Relaxed structures from a DFT study of Sr on C's site in SiC (P63mc)

They can include metastable forms and reference structures, such as a clean host or a free molecule. Learned potentials proposed many of the starting structures, and made any amorphous part.

A periodic cell (C47Si48Sr, charge +1, atomic moments summing to 0.6 μB), relaxed in r2SCAN:
96
Lattice="0 0 10.0772 9.2335 5.3309 0 0 10.6619 0" pbc="T T T"
Si 1.552 2.674 0.016
Si 0.018 5.328 0.017
Si 3.079 5.33 0.021
Si 1.563 8.003 0.004
Si 4.636 7.991 0.018
Si 7.725 7.996 0.008
Si 3.109 10.647 0.018
Si 6.169 10.641 0.022
Si 4.606 13.308 0.003
Sr 8.672 15.61 1.33
C 1.589 2.709 1.897
C 0.022 5.334 1.894
C 3.082 5.347 1.892
C 6.126 5.346 1.851
C 1.546 8.034 1.901
C 4.638 7.992 1.895
C 7.727 7.985 1.899
C 6.188 10.644 1.893
C 3.17 10.664 1.899
C 4.581 13.295 1.855
C 7.696 13.268 1.852
Si 4.6 4.399 2.531
Si 1.564 4.47 2.518
Si 0.012 7.111 2.521
Si 3.092 7.112 2.514
Si 6.177 7.099 2.521
Si 4.677 9.761 2.519
Si 7.719 9.772 2.516
Si 3.091 12.434 2.514
Si 6.12 12.428 2.532
Si 0.097 1.878 2.638
Si 1.713 9.806 2.67
Si 6.905 14.638 2.896
C 1.551 4.45 4.41
C 4.593 4.444 4.433
C 0.017 7.109 4.417
C 3.1 7.101 4.406
C 6.178 7.1 4.418
C 4.647 9.757 4.412
C 7.714 9.775 4.408
C 3.089 12.431 4.417
C 6.156 12.397 4.433
C 0.027 1.814 4.511
C 1.608 9.755 4.534
C 7.695 15.089 4.504
Si 1.577 2.694 5.048
Si 0.016 5.325 5.034
Si 3.075 5.337 5.049
Si 1.578 7.966 5.043
Si 4.633 7.99 5.034
Si 7.703 8.02 5.039
Si 0.036 10.667 4.989
Si 4.628 13.319 5.041
Si 6.123 5.34 5.071
Si 6.175 10.636 5.051
Si 3.144 10.661 5.056
Si 7.699 13.273 5.07
C 1.577 2.702 6.922
C 0.017 5.32 6.927
C 3.082 5.334 6.936
C 6.126 5.325 6.931
C 1.581 7.957 6.914
C 4.629 7.994 6.927
C 7.694 8.028 6.913
C 6.173 10.642 6.938
C 3.145 10.655 6.927
C 4.631 13.322 6.933
C 7.686 13.282 6.928
C 0.021 10.66 7.033
Si 7.59 6.29 7.481
Si 0.021 8.735 7.476
Si 1.702 11.629 7.491
Si 0.018 3.555 7.563
Si 3.112 3.575 7.574
Si 1.553 6.196 7.578
Si 4.596 6.229 7.567
Si 3.101 8.877 7.565
Si 6.155 8.887 7.577
Si 4.667 11.55 7.576
Si 7.706 11.505 7.565
Si 6.16 14.204 7.557
Si 0.053 10.681 8.982
C 0.016 8.843 9.345
C 7.684 6.231 9.358
C 7.708 11.516 9.448
C 1.598 11.567 9.408
C 6.158 14.203 9.442
C 0.021 3.549 9.455
C 3.089 3.56 9.456
C 1.546 6.225 9.467
C 4.61 6.224 9.451
C 3.096 8.882 9.457
C 6.176 8.867 9.466
C 4.642 11.536 9.458
Si 6.12 5.32 10.042
Si 7.673 13.272 10.035

A periodic cell (C91Si92Sr, charge +1, atomic moments summing to 0.6 μB), relaxed in r2SCAN:
184
Lattice="1.5389 7.9964 10.0772 10.7724 7.9964 0 -9.2335 10.6619 0" pbc="T T T"
Si 1.542 2.682 0.007
Si -3.078 5.328 0.008
Si 0.001 5.333 0.01
Si 3.077 5.338 0.007
Si -4.613 7.994 0.008
Si -1.538 7.994 0.01
Si 1.536 7.997 0.008
Si 4.601 7.993 0.01
Si -6.143 10.654 0.01
Si -3.071 10.658 0.011
Si 0.005 10.663 0.012
Si 3.081 10.663 0.009
Si 6.158 10.663 0.01
Si -4.615 13.327 0.01
Si -1.55 13.316 0.011
Si 1.543 13.329 0.007
Si 4.622 13.33 0.012
Sr 0.948 18.299 1.329
C 7.645 8.009 1.84
C -0.018 15.94 1.845
C -3.142 15.956 1.845
C 1.604 2.717 1.885
C -0.001 5.328 1.896
C 3.075 5.355 1.894
C -4.619 7.999 1.891
C -1.539 7.993 1.897
C 1.532 8 1.897
C 4.599 7.998 1.895
C 9.258 10.639 1.888
C -6.077 10.683 1.89
C -3.051 10.656 1.892
C 0.013 10.666 1.899
C 3.084 10.667 1.897
C 6.166 10.659 1.893
C -4.604 13.321 1.893
C -1.549 13.313 1.892
C 1.541 13.34 1.891
C 4.619 13.332 1.893
C 7.693 13.324 1.888
C 3.068 16.028 1.891
Si -1.542 4.429 2.51
Si 1.556 4.468 2.518
Si -3.084 7.103 2.512
Si -0.001 7.109 2.519
Si 3.071 7.12 2.519
Si 6.128 7.057 2.53
Si -4.577 9.775 2.524
Si -1.525 9.774 2.516
Si 1.545 9.776 2.518
Si 4.623 9.77 2.516
Si 7.703 9.762 2.523
Si -6.125 12.448 2.528
Si -3.07 12.429 2.524
Si 3.078 12.448 2.515
Si 6.155 12.438 2.519
Si -0.003 12.451 2.517
Si -4.635 15.093 2.505
Si -1.597 15.101 2.535
Si 1.532 15.117 2.527
Si 4.609 15.114 2.519
Si 10.884 9.885 2.636
Si 3.241 17.805 2.65
Si -0.81 17.303 2.897
C 1.545 4.444 4.411
C 0 7.107 4.429
C 3.07 7.111 4.43
C -4.606 9.774 4.419
C -1.535 9.774 4.409
C 1.543 9.773 4.428
C 4.618 9.776 4.412
C 7.7 9.763 4.42
C -6.151 12.436 4.426
C -3.077 12.431 4.42
C 0.002 12.449 4.409
C 6.151 12.435 4.412
C 9.221 12.43 4.4
C 3.074 12.451 4.406
C -4.613 15.095 4.402
C -1.545 15.074 4.444
C 1.537 15.117 4.425
C 4.611 15.104 4.412
C 7.682 15.099 4.402
C -3.103 17.772 4.436
C -0.012 17.76 4.485
C 3.124 17.761 4.505
C 1.555 20.473 4.497
Si -0.012 5.311 5.004
Si -1.56 7.994 5.004
Si 1.54 7.999 5.02
Si 4.615 8.002 5.03
Si -3.074 10.662 5.039
Si -0.003 10.68 5.009
Si 3.087 10.682 5.011
Si 6.158 10.661 5.035
Si -4.61 13.324 5.041
Si 1.538 13.335 5.037
Si 4.616 13.331 5.033
Si 7.686 13.324 5.027
Si -6.139 15.98 5.011
Si -3.081 15.985 5.045
Si 6.147 15.994 5.031
Si 1.557 18.665 5.036
Si 9.23 10.666 5.056
Si -1.543 13.312 5.057
Si -0.002 15.961 5.103
Si 3.086 15.986 5.069
Si -1.564 18.669 5.098
Si 4.646 18.663 5.081
Si 3.099 21.336 5.072
C -3.076 10.663 6.929
C -0.006 10.697 6.891
C 3.09 10.704 6.897
C 6.157 10.663 6.926
C -4.606 13.323 6.933
C -1.538 13.324 6.945
C 1.54 13.331 6.929
C 4.616 13.337 6.923
C 7.686 13.324 6.916
C 10.745 13.297 6.885
C -6.125 15.969 6.892
C -3.077 15.991 6.935
C 3.075 15.986 6.95
C 6.143 15.994 6.918
C 9.194 15.982 6.885
C -4.584 18.657 6.913
C 1.541 18.655 6.937
C -0.012 21.316 6.935
C 3.094 21.325 6.95
C 1.546 8.001 7.02
C 0.001 15.981 6.968
C -1.539 18.659 6.964
C 4.63 18.664 6.957
Si -0.129 8.959 7.459
Si 3.218 8.974 7.482
Si 9.217 14.206 7.532
Si -7.693 16.731 7.459
Si 7.662 16.886 7.545
Si 7.693 11.548 7.561
Si -1.55 11.561 7.566
Si 1.541 11.564 7.552
Si 4.636 11.576 7.558
Si -3.075 14.215 7.568
Si 0.001 14.207 7.581
Si 3.077 14.216 7.571
Si 6.15 14.223 7.553
Si -4.606 16.879 7.556
Si -1.54 16.876 7.579
Si 1.541 16.882 7.578
Si 4.612 16.882 7.57
Si 0.008 19.542 7.574
Si 3.082 19.542 7.572
Si 6.163 19.549 7.576
Si -3.059 19.557 7.577
Si 1.53 22.181 7.55
Si 4.636 22.195 7.57
Si 1.571 8.016 8.979
C 10.738 16.895 9.335
C 3.072 24.839 9.333
C 3.111 8.905 9.398
C 1.544 11.548 9.447
C 6.146 14.222 9.441
C 9.216 14.206 9.425
C -4.616 16.886 9.449
C 7.671 16.888 9.437
C -1.542 22.203 9.445
C 1.534 22.189 9.439
C -1.531 11.541 9.459
C 4.62 11.554 9.452
C -3.076 14.215 9.459
C 0.001 14.209 9.468
C 3.075 14.214 9.462
C -1.54 16.878 9.466
C 1.538 16.882 9.468
C 4.612 16.883 9.461
C -3.078 19.547 9.463
C 0.003 19.542 9.462
C 3.082 19.549 9.464
C 6.162 19.551 9.466
C 4.621 22.223 9.462
Si 9.176 15.982 10.029
Si 1.498 23.942 10.03
Si 0.015 10.664 10.072
Si 7.663 13.311 10.067
Si 4.628 23.999 10.073

A periodic cell (C47Si48Sr, charge +6), relaxed in HSE06:
96
Lattice="0 0 10.0772 9.2335 5.3309 0 0 10.6619 0" pbc="T T T"
Sr 9.214 15.978 1.491
C 1.536 2.654 1.889
C 4.599 2.655 1.894
C 3.078 5.332 1.862
C 6.169 5.333 1.889
C 0 5.351 1.893
C 1.527 8.008 1.89
C 4.634 7.986 1.893
C 7.699 7.98 1.889
C 3.066 10.666 1.889
C 6.157 10.661 1.862
C 7.702 13.338 1.89
Si 4.544 4.42 2.528
Si 1.554 4.516 2.53
Si 3.13 7.058 2.529
Si 4.688 9.75 2.529
Si 7.678 9.843 2.529
Si 6.099 12.387 2.529
Si 3.079 1.778 2.57
Si 6.151 7.108 2.569
Si 9.231 12.436 2.57
Si 0.002 2.406 2.798
Si 7.135 4.12 2.806
Si 2.086 9.46 2.8
C 3.082 1.779 4.44
C 1.538 4.446 4.411
C 4.614 4.439 4.41
C -0.001 7.103 4.44
C 3.081 7.107 4.41
C 6.151 7.11 4.44
C 4.62 9.771 4.41
C 7.696 9.777 4.41
C 6.151 12.439 4.41
C 0 1.794 4.486
C 7.679 4.434 4.488
C 1.553 9.765 4.486
Si 0.001 0 5.06
Si 1.592 2.7 5.083
Si 4.623 2.669 5.063
Si 0 5.324 5.062
Si 3.079 5.332 5.055
Si 6.1 5.36 5.085
Si 1.542 7.934 5.083
Si 4.611 8 5.062
Si 7.643 8.03 5.083
Si 3.134 10.691 5.083
Si 6.157 10.662 5.055
Si 7.692 13.265 5.085
C 1.552 2.704 6.934
C 4.619 2.666 6.936
C 0.001 5.329 6.936
C 3.078 5.331 6.932
C 6.117 5.322 6.935
C 1.566 7.968 6.934
C 4.615 7.998 6.936
C 7.684 8.034 6.934
C 3.118 10.653 6.934
C 6.157 10.662 6.933
C 7.668 13.298 6.935
C 0.001 0 7.025
Si 1.682 0.97 7.496
Si 7.556 6.299 7.496
Si 0.001 8.724 7.496
Si 6.141 3.545 7.567
Si 0.001 3.572 7.568
Si 3.103 3.573 7.572
Si 1.544 6.191 7.572
Si 4.59 6.231 7.572
Si 3.094 8.877 7.568
Si 6.134 8.903 7.572
Si 7.692 11.521 7.572
Si 4.646 11.561 7.572
Si 0.003 0.002 8.975
C 1.552 0.896 9.418
C 7.686 6.225 9.417
C 0.001 8.874 9.417
C 6.144 3.547 9.456
C 0.002 3.569 9.457
C 3.075 3.552 9.463
C 1.54 6.227 9.463
C 4.623 6.218 9.463
C 3.091 8.879 9.457
C 6.163 8.882 9.463
C 4.614 11.548 9.463
C 7.697 11.557 9.463
Si 1.526 2.693 10.046
Si 6.139 5.305 10.045
Si 1.569 7.996 10.045
Si 7.709 8.023 10.045
Si 3.095 10.637 10.046
Si 7.663 13.326 10.045
Si 4.602 2.657 10.073
Si 0.001 5.348 10.074
Si 3.078 5.332 10.051
Si 4.632 7.989 10.074
Si 6.157 10.662 10.051

A periodic cell (C47Si48Sr, charge +5, net moment 1 μB), relaxed in HSE06:
96
Lattice="0 0 10.0772 9.2335 5.3309 0 0 10.6619 0" pbc="T T T"
Si 4.604 2.658 0.001
Si 0.001 5.346 0.001
Si 4.63 7.99 0.001
Sr 0.002 10.66 1.505
C 1.548 2.657 1.885
C 4.603 2.657 1.893
C 0 5.346 1.893
C 3.077 5.333 1.867
C 6.16 5.338 1.885
C 1.524 7.993 1.883
C 4.63 7.988 1.893
C 7.685 7.985 1.883
C 3.075 10.675 1.884
C 6.157 10.659 1.867
C 7.702 13.328 1.886
Si 4.552 4.424 2.526
Si 1.553 4.502 2.527
Si 3.117 7.065 2.526
Si 4.675 9.757 2.527
Si 7.678 9.829 2.526
Si 6.107 12.392 2.527
Si 3.081 1.779 2.559
Si 6.149 7.11 2.558
Si 9.232 12.432 2.559
Si -0.001 2.426 2.799
Si 7.127 4.115 2.802
Si 2.103 9.447 2.8
C 3.081 1.779 4.435
C 1.54 4.446 4.412
C 4.614 4.441 4.411
C 0 7.104 4.434
C 3.081 7.105 4.411
C 6.153 7.11 4.434
C 4.62 9.773 4.412
C 7.693 9.777 4.41
C 6.153 12.437 4.411
C 0.001 1.797 4.493
C 7.675 4.431 4.491
C 1.557 9.764 4.494
Si 0.001 0 5.053
Si 1.587 2.698 5.082
Si 4.623 2.669 5.056
Si 0.001 5.324 5.056
Si 3.078 5.331 5.054
Si 6.103 5.358 5.082
Si 1.544 7.94 5.081
Si 4.611 8 5.056
Si 7.649 8.028 5.08
Si 3.13 10.687 5.082
Si 6.156 10.661 5.054
Si 7.692 13.268 5.082
C 1.554 2.703 6.936
C 4.62 2.667 6.934
C 0 5.327 6.934
C 3.078 5.33 6.933
C 6.117 5.324 6.935
C 1.565 7.966 6.936
C 4.614 7.998 6.934
C 7.681 8.033 6.935
C 3.118 10.656 6.937
C 6.155 10.662 6.933
C 7.67 13.297 6.935
C 9.232 5.33 7.029
Si 1.677 0.968 7.498
Si 7.559 6.298 7.497
Si 0.001 8.728 7.498
Si 6.143 3.546 7.568
Si 0.001 3.57 7.569
Si 3.103 3.573 7.573
Si 1.544 6.189 7.573
Si 4.589 6.232 7.572
Si 3.092 8.877 7.569
Si 6.132 8.903 7.572
Si 7.692 11.52 7.573
Si 4.646 11.562 7.573
Si 0.001 0.001 8.985
C 1.552 0.896 9.415
C 7.685 6.226 9.415
C 0.001 8.873 9.415
C 6.147 3.549 9.457
C 0.002 3.565 9.459
C 3.077 3.554 9.463
C 1.54 6.223 9.462
C 4.622 6.219 9.462
C 3.088 8.88 9.459
C 6.16 8.884 9.462
C 4.616 11.55 9.463
C 7.697 11.555 9.462
Si 1.531 2.69 10.052
Si 3.079 5.332 10.059
Si 6.139 5.31 10.05
Si 1.564 7.992 10.051
Si 7.704 8.021 10.051
Si 3.095 10.643 10.052
Si 6.157 10.662 10.059
Si 7.668 13.324 10.051

A periodic cell (C47Si48Sr, charge +4), relaxed in HSE06:
96
Lattice="0 0 10.0772 9.2335 5.3309 0 0 10.6619 0" pbc="T T T"
Si 1.547 2.685 0.01
Si 4.611 2.662 0.004
Si 0.011 5.338 0.014
Si 3.058 5.351 -0.001
Si 4.628 8.003 0.014
Si 3.099 10.659 0.009
Sr 8.639 4.989 1.318
C 1.617 2.72 1.903
C 4.647 2.682 1.9
C 6.101 5.3 1.904
C 0.005 5.353 1.899
C 3.026 5.404 1.88
C 7.78 7.878 1.908
C 4.638 7.99 1.899
C 1.48 8.13 1.909
C 6.191 10.578 1.879
C 3.164 10.704 1.903
C 7.641 13.295 1.904
Si 3.123 1.804 2.547
Si 1.542 4.492 2.531
Si 4.486 4.473 2.503
Si 3.068 7.171 2.529
Si 7.745 9.732 2.529
Si 4.66 9.752 2.531
Si 6.116 12.31 2.503
Si 6.166 7.092 2.559
Si 9.225 12.456 2.559
Si 0.182 1.896 2.703
Si 1.733 9.872 2.703
Si 6.922 3.996 2.935
C 3.097 1.788 4.434
C 4.64 4.444 4.398
C 1.562 4.463 4.417
C 0.02 7.12 4.439
C 3.099 7.125 4.411
C 6.176 7.119 4.439
C 4.645 9.783 4.417
C 7.72 9.783 4.411
C 6.169 12.458 4.398
C 0.035 1.815 4.537
C 7.682 4.435 4.508
C 1.589 9.785 4.537
Si 3.086 5.356 5.043
Si 6.181 10.656 5.043
Si 0.035 0.02 5.056
Si 1.592 2.713 5.078
Si 4.626 2.67 5.055
Si 0.023 5.332 5.053
Si 6.118 5.379 5.094
Si 1.575 7.982 5.059
Si 4.63 8.015 5.053
Si 7.701 8.035 5.059
Si 3.145 10.684 5.077
Si 7.718 13.27 5.095
C 1.577 2.719 6.94
C 4.631 2.674 6.935
C 0.016 5.332 6.938
C 3.09 5.342 6.929
C 6.118 5.332 6.938
C 1.579 7.975 6.926
C 4.626 8.009 6.938
C 7.696 8.041 6.926
C 3.144 10.668 6.94
C 6.172 10.666 6.929
C 7.677 13.294 6.938
C 0.011 0.006 7.041
Si 1.708 0.986 7.497
Si 7.568 6.307 7.486
Si 0.014 8.73 7.486
Si 0.017 3.569 7.576
Si 3.115 3.586 7.581
Si 6.152 3.551 7.559
Si 1.553 6.208 7.574
Si 4.591 6.246 7.571
Si 3.1 8.891 7.576
Si 6.153 8.902 7.574
Si 7.705 11.514 7.571
Si 4.663 11.565 7.581
Si 0.041 0.024 8.964
C 1.573 0.908 9.418
C 6.148 3.549 9.448
C 7.667 6.22 9.373
C 9.22 14.191 9.373
C 0.015 3.557 9.468
C 3.087 3.568 9.472
C 1.533 6.246 9.469
C 4.599 6.234 9.46
C 3.088 8.896 9.468
C 6.176 8.866 9.469
C 7.698 11.528 9.46
C 4.634 11.551 9.472
Si 6.091 5.313 10.031
Si 7.646 13.28 10.031
Si 1.551 8.027 10.075
Si 7.728 7.991 10.075
Si 6.163 10.634 10.076

A periodic cell (C47Si48Sr, charge +3, net moment 1 μB), relaxed in HSE06:
96
Lattice="0 0 10.0772 9.2335 5.3309 0 0 10.6619 0" pbc="T T T"
Si 1.549 2.688 0.011
Si 4.609 2.661 0.009
Si 0.011 5.339 0.018
Si 3.062 5.351 0.01
Si 1.552 8.029 0.001
Si 4.63 8.002 0.018
Si 7.73 7.992 0
Si 6.165 10.638 0.01
Si 3.102 10.66 0.011
Sr 8.627 4.98 1.318
C 1.611 2.721 1.903
C 4.624 2.67 1.885
C 6.107 5.323 1.881
C 0.011 5.35 1.901
C 3.038 5.396 1.887
C 7.783 7.888 1.909
C 4.639 7.996 1.9
C 1.49 8.127 1.91
C 6.19 10.593 1.887
C 3.161 10.698 1.903
C 7.663 13.288 1.882
Si 3.121 1.803 2.537
Si 1.549 4.493 2.532
Si 4.526 4.458 2.516
Si 6.17 7.09 2.548
Si 3.074 7.163 2.53
Si 7.741 9.741 2.53
Si 4.665 9.757 2.532
Si 6.123 12.352 2.516
Si 9.226 12.46 2.548
Si 0.18 1.892 2.7
Si 1.729 9.871 2.7
Si 6.911 3.99 2.928
C 3.095 1.787 4.429
C 1.554 4.463 4.419
C 4.611 4.456 4.417
C 0.015 7.12 4.434
C 3.095 7.124 4.414
C 6.174 7.115 4.434
C 4.641 9.776 4.419
C 7.717 9.78 4.414
C 6.164 12.427 4.417
C 0.036 1.815 4.535
C 7.691 4.44 4.517
C 1.589 9.785 4.535
Si 4.631 2.673 5.048
Si 0.018 5.334 5.049
Si 4.629 8.009 5.049
Si 0.028 0.016 5.05
Si 1.591 2.712 5.073
Si 3.079 5.354 5.051
Si 6.117 5.364 5.088
Si 1.571 7.982 5.054
Si 7.698 8.031 5.054
Si 3.145 10.684 5.073
Si 6.176 10.651 5.051
Si 7.704 13.277 5.088
C 1.577 2.719 6.938
C 4.63 2.673 6.935
C 0.014 5.332 6.937
C 3.082 5.346 6.938
C 6.116 5.334 6.939
C 1.577 7.975 6.923
C 4.625 8.008 6.937
C 7.696 8.039 6.923
C 3.143 10.668 6.937
C 6.171 10.658 6.938
C 7.677 13.291 6.939
C 0.014 0.008 7.042
Si 1.707 0.985 7.496
Si 7.572 6.304 7.483
Si 0.012 8.735 7.484
Si 0.016 3.569 7.574
Si 3.115 3.588 7.581
Si 6.153 3.552 7.561
Si 1.55 6.21 7.579
Si 4.59 6.244 7.572
Si 3.099 8.891 7.574
Si 6.153 8.899 7.579
Si 7.703 11.514 7.572
Si 4.665 11.564 7.581
Si 0.045 0.026 8.968
C 1.579 0.912 9.415
C 6.15 3.55 9.449
C 7.672 6.225 9.366
C 9.227 14.193 9.366
C 0.017 3.559 9.466
C 3.087 3.571 9.47
C 1.533 6.247 9.474
C 4.599 6.235 9.459
C 3.091 8.897 9.466
C 6.177 8.866 9.473
C 4.636 11.549 9.47
C 7.699 11.527 9.459
Si 6.095 5.319 10.036
Si 7.654 13.28 10.036

A periodic cell (C47Si48Sr, charge +2), relaxed in HSE06:
96
Lattice="0 0 10.0772 9.2335 5.3309 0 0 10.6619 0" pbc="T T T"
Si 1.553 2.691 0.013
Si 4.606 2.66 0.009
Si 0.012 5.342 0.023
Si 3.069 5.351 0.024
Si 1.554 8.031 0.003
Si 4.632 8.002 0.022
Si 7.731 7.992 0.003
Si 6.167 10.644 0.024
Si 3.106 10.662 0.013
Sr 8.621 15.635 1.318
C 1.603 2.721 1.903
C 4.595 2.654 1.862
C 0.016 5.348 1.904
C 6.118 5.341 1.859
C 3.056 5.386 1.898
C 7.782 7.897 1.909
C 4.64 8.002 1.903
C 1.499 8.123 1.911
C 6.19 10.615 1.898
C 3.156 10.691 1.903
C 7.685 13.289 1.86
Si 3.115 1.799 2.527
Si 4.581 4.426 2.534
Si 1.559 4.495 2.532
Si 6.172 7.089 2.537
Si 3.08 7.153 2.529
Si 4.672 9.765 2.531
Si 7.735 9.752 2.529
Si 6.123 12.418 2.535
Si 9.226 12.462 2.537
Si 0.173 1.89 2.694
Si 1.726 9.865 2.697
Si 6.895 3.98 2.924
C 3.091 1.784 4.425
C 1.545 4.462 4.421
C 4.587 4.46 4.435
C 0.009 7.121 4.428
C 3.09 7.121 4.415
C 6.172 7.108 4.428
C 4.637 9.769 4.421
C 7.713 9.777 4.415
C 6.155 12.403 4.435
C 0.034 1.814 4.531
C 7.692 4.441 4.526
C 1.588 9.783 4.532
Si 0.024 0.014 5.048
Si 4.632 2.674 5.045
Si 0.011 5.336 5.045
Si 1.565 7.98 5.05
Si 4.628 8.003 5.045
Si 7.694 8.027 5.05
Si 1.589 2.71 5.068
Si 6.114 5.348 5.082
Si 3.069 5.352 5.056
Si 6.17 10.643 5.056
Si 3.142 10.682 5.068
Si 7.689 13.282 5.083
C 1.575 2.719 6.934
C 4.629 2.672 6.937
C 0.013 5.333 6.936
C 3.075 5.349 6.944
C 6.115 5.336 6.939
C 1.575 7.975 6.921
C 4.625 8.006 6.936
C 7.694 8.038 6.921
C 3.143 10.667 6.935
C 6.17 10.65 6.944
C 7.679 13.29 6.94
C 0.016 0.01 7.043
Si 1.706 0.985 7.495
Si 7.576 6.3 7.483
Si 0.011 8.742 7.482
Si 0.015 3.569 7.572
Si 3.114 3.59 7.582
Si 6.155 3.553 7.562
Si 1.547 6.211 7.585
Si 4.588 6.243 7.574
Si 3.098 8.89 7.572
Si 6.153 8.896 7.585
Si 7.701 11.514 7.574
Si 4.666 11.563 7.582
Si 0.05 0.029 8.981
C 1.589 0.918 9.412
C 6.154 3.552 9.448
C 7.679 6.231 9.358
C 0.003 8.865 9.357
C 0.019 3.561 9.465
C 3.087 3.576 9.466
C 1.536 6.248 9.479
C 4.599 6.239 9.457
C 3.093 8.898 9.465
C 6.179 8.868 9.478
C 4.639 11.547 9.466
C 7.703 11.525 9.457
Si 6.098 5.327 10.039
Si 7.662 13.279 10.04

A periodic cell (C47Si48Sr, charge +1, net moment 1 μB), relaxed in HSE06:
96
Lattice="0 0 10.0772 9.2335 5.3309 0 0 10.6619 0" pbc="T T T"
Si 1.55 2.688 0.024
Si 4.605 2.658 0.013
Si 0.013 5.34 0.026
Si 3.075 5.343 0.029
Si 1.56 8.013 0.015
Si 4.631 8.003 0.026
Si 7.72 8.007 0.014
Si 3.102 10.659 0.024
Si 6.165 10.654 0.029
Sr 8.642 4.995 1.336
C 4.582 2.645 1.865
C 1.591 2.727 1.905
C 0.014 5.344 1.904
C 3.075 5.362 1.9
C 6.123 5.35 1.862
C 1.547 8.03 1.909
C 4.636 8.001 1.903
C 7.728 7.983 1.909
C 6.181 10.644 1.9
C 3.156 10.675 1.906
C 7.697 13.29 1.862
Si 3.089 1.783 2.522
Si 4.59 4.413 2.537
Si 1.561 4.485 2.528
Si 0.008 7.121 2.531
Si 3.091 7.123 2.524
Si 6.171 7.107 2.531
Si 4.665 9.77 2.528
Si 7.715 9.776 2.524
Si 6.118 12.431 2.537
Si 0.106 1.905 2.665
Si 1.7 9.8 2.664
Si 6.9 3.983 2.917
C 3.086 1.781 4.425
C 1.548 4.465 4.421
C 4.591 4.458 4.439
C 0.014 7.122 4.428
C 3.098 7.114 4.417
C 6.175 7.113 4.428
C 4.641 9.77 4.421
C 7.71 9.787 4.417
C 6.156 12.408 4.439
C 0.027 1.83 4.533
C 7.697 4.444 4.518
C 1.598 9.77 4.533
Si 0.034 0.02 5.011
Si 4.628 2.672 5.044
Si 0.013 5.338 5.042
Si 1.574 7.981 5.049
Si 4.63 8.003 5.042
Si 7.699 8.034 5.049
Si 1.578 2.711 5.06
Si 3.073 5.35 5.057
Si 6.121 5.352 5.078
Si 6.17 10.647 5.057
Si 3.137 10.672 5.059
Si 7.696 13.287 5.078
C 1.575 2.719 6.933
C 4.629 2.672 6.938
C 0.013 5.333 6.936
C 3.079 5.347 6.946
C 6.12 5.337 6.938
C 1.577 7.97 6.923
C 4.625 8.006 6.936
C 7.691 8.043 6.923
C 3.143 10.666 6.933
C 6.17 10.655 6.946
C 7.682 13.293 6.938
C 0.019 0.011 7.049
Si 1.701 0.982 7.495
Si 7.584 6.302 7.483
Si 0.017 8.747 7.484
Si 0.015 3.568 7.573
Si 3.112 3.587 7.583
Si 6.157 3.554 7.565
Si 1.55 6.208 7.585
Si 4.593 6.242 7.576
Si 3.098 8.89 7.573
Si 6.151 8.9 7.585
Si 7.703 11.518 7.576
Si 4.662 11.562 7.583
Si 0.05 0.029 8.996
C 1.592 0.919 9.412
C 7.679 6.241 9.361
C 0.011 8.861 9.362
C 0.016 3.561 9.465
C 3.086 3.572 9.465
C 6.155 3.553 9.451
C 1.541 6.237 9.475
C 4.604 6.237 9.458
C 3.092 8.895 9.465
C 6.172 8.879 9.474
C 4.636 11.548 9.466
C 7.704 11.531 9.459
Si 6.111 5.33 10.048
Si 7.673 13.289 10.049

A periodic cell (C47Si48Sr, net moment 2 μB), relaxed in HSE06:
96
Lattice="0 0 10.0772 9.2335 5.3309 0 0 10.6619 0" pbc="T T T"
Si 1.511 2.663 0.001
Si 3.061 10.639 0.001
C 1.533 7.941 1.841
C 7.641 8.021 1.84
C 1.586 2.735 1.895
C 4.624 2.67 1.874
C 3.081 5.317 1.867
C 6.087 5.323 1.858
C 4.662 7.959 1.853
C 3.165 10.665 1.896
C 6.148 10.675 1.867
C 9.224 10.724 1.852
C 7.653 13.274 1.858
Sr 0.705 11.065 2.248
Si 7.582 4.379 2.43
Si 3.134 1.809 2.537
Si 4.591 4.434 2.505
Si 1.532 4.522 2.524
Si 3.126 7.055 2.501
Si 6.17 7.079 2.497
Si 4.688 9.732 2.523
Si 7.678 9.841 2.502
Si 6.135 12.423 2.506
Si 9.215 12.467 2.497
Si 9.187 8.061 2.833
Si 2.341 9.258 2.833
C 3.064 1.769 4.428
C 4.6 4.428 4.397
C 7.666 4.426 4.383
C 1.538 4.453 4.427
C 3.078 7.074 4.409
C 6.154 7.095 4.397
C 9.225 7.141 4.446
C 1.564 9.748 4.447
C 4.625 9.767 4.426
C 7.663 9.791 4.409
C 6.134 12.433 4.397
C 9.221 12.444 4.398
Si 4.613 2.664 5.037
Si 6.139 5.311 5.009
Si 9.195 5.309 5.036
Si 4.612 7.981 5.029
Si 9.217 10.665 5.029
Si 7.669 13.323 5.009
Si 1.549 2.681 5.088
Si 3.08 5.313 5.051
Si 1.534 7.949 5.063
Si 7.652 8.016 5.062
Si 3.097 10.664 5.088
Si 6.141 10.674 5.051
C 4.599 2.656 6.923
C 3.064 5.311 6.93
C 6.125 5.316 6.891
C 9.212 5.319 6.912
C 1.535 7.97 6.923
C 4.601 7.984 6.917
C 7.67 8.007 6.922
C 6.129 10.661 6.93
C 9.215 10.655 6.917
C 7.666 13.309 6.891
C 1.526 2.655 6.957
C 3.062 10.656 6.957
Si 6.141 3.546 7.538
Si 4.597 6.207 7.545
Si 7.643 6.222 7.504
Si 7.673 11.54 7.545
Si 9.209 14.17 7.505
Si 1.515 0.875 7.581
Si 3.069 3.543 7.57
Si 1.526 6.196 7.556
Si 3.067 8.868 7.559
Si 6.129 8.885 7.556
Si 9.214 8.884 7.559
Si 4.603 11.549 7.571
C 6.137 3.544 9.434
C 1.523 6.202 9.436
C 4.58 6.204 9.428
C 7.6 6.235 9.364
C 6.131 8.882 9.437
C 7.662 11.528 9.428
C 9.199 14.128 9.365
C 1.478 0.853 9.488
C 3.058 3.534 9.455
C 3.064 8.869 9.451
C 9.213 8.882 9.452
C 4.589 11.544 9.456
Si 9.057 5.231 9.898
Si 1.518 7.979 10.049
Si 7.668 7.989 10.05
Si 4.599 2.657 10.069
Si 3.054 5.317 10.066
Si 6.107 5.325 10.054
Si 4.612 7.971 10.063
Si 6.132 10.65 10.066
Si 9.209 10.673 10.063
Si 7.664 13.29 10.054
